Relaxed surfaces of La4NiOs7 (R-3m)

Miller indices refer to the conventional cell with roughly a = 5.4 Å, c = 27.1 Å. A slab's termination, or an adsorbate's site, needn't be the most stable one. Unless it was free, the lattice is the bulk crystal's, which may come from another functional.

A (0001) slab (16 La, 4 Ni and 28 Os atoms), relaxed in r2SCAN:
48
Lattice="5.2922 0 0 0 9.1663 0 0 0 34.3722" pbc="T T F"
La 2.646 7.562 8.332
Ni 0 9.099 8.251
La 0 3.124 8.448
Os 1.323 0.772 10.089
Os 3.969 0.772 10.089
Os 1.375 5.314 10.122
Os 3.917 5.314 10.122
Os 0 7.514 10.073
Os 2.646 2.998 10.194
La 2.646 7.678 11.888
La 0 3.091 11.951
Os 2.646 1.599 12.526
Os 0 6.156 12.511
La 0 0.033 13.06
La 2.646 4.64 13.126
Os 1.325 2.305 14.876
Os 3.967 2.305 14.876
Os 0 4.555 14.887
Os 1.325 6.895 14.854
Os 3.967 6.895 14.854
Os 2.646 9.134 14.865
La 2.646 4.591 16.589
La 0 9.163 16.57
Ni 0 3.051 17.194
Ni 2.646 7.643 17.178
La 2.646 1.531 17.802
La 0 6.103 17.783
Os 0 1.56 19.507
Os 1.321 3.799 19.518
Os 3.971 3.799 19.518
Os 2.646 6.139 19.485
Os 1.321 8.389 19.496
Os 3.971 8.389 19.496
La 0 6.054 21.246
La 2.646 1.494 21.312
Os 0 9.095 21.846
Os 2.646 4.538 21.862
La 2.646 7.603 22.421
La 0 3.016 22.484
Os 1.271 5.38 24.25
Os 4.021 5.38 24.25
Os 0 7.696 24.178
Os 1.323 0.756 24.283
Os 3.97 0.756 24.283
Os 2.646 3.18 24.299
La 2.646 7.57 25.924
La 0 3.132 26.04
Ni 2.646 1.595 26.122

A (0001) slab (8 La, 2 Ni and 14 Os atoms), relaxed in r2SCAN with the first 12 atoms held:
24
Lattice="5.2922 0 0 -2.6461 4.5831 0 0 0 33.77" pbc="T T F"
Os 2.646 1.528 12.503
La 0 0 13.086
Os -1.31 2.299 14.872
Os 1.31 2.299 14.872
Os 0 4.568 14.872
La 0 0 16.584
Ni 0 3.055 17.186
La 2.646 1.528 17.788
Os 0 1.543 19.5
Os -1.31 3.812 19.5
Os 1.31 3.812 19.5
La 2.646 1.528 21.286
Ni 0 0 8.243
La 0 3.055 8.292
Os 1.349 0.779 10.099
Os 3.943 0.779 10.099
Os 2.646 3.026 10.099
La 0 3.055 11.892
Os 0 0 21.862
La 0 3.055 22.442
Os 1.334 0.77 24.252
Os 3.959 0.77 24.252
Os 2.646 3.043 24.252
La 0 3.055 25.909
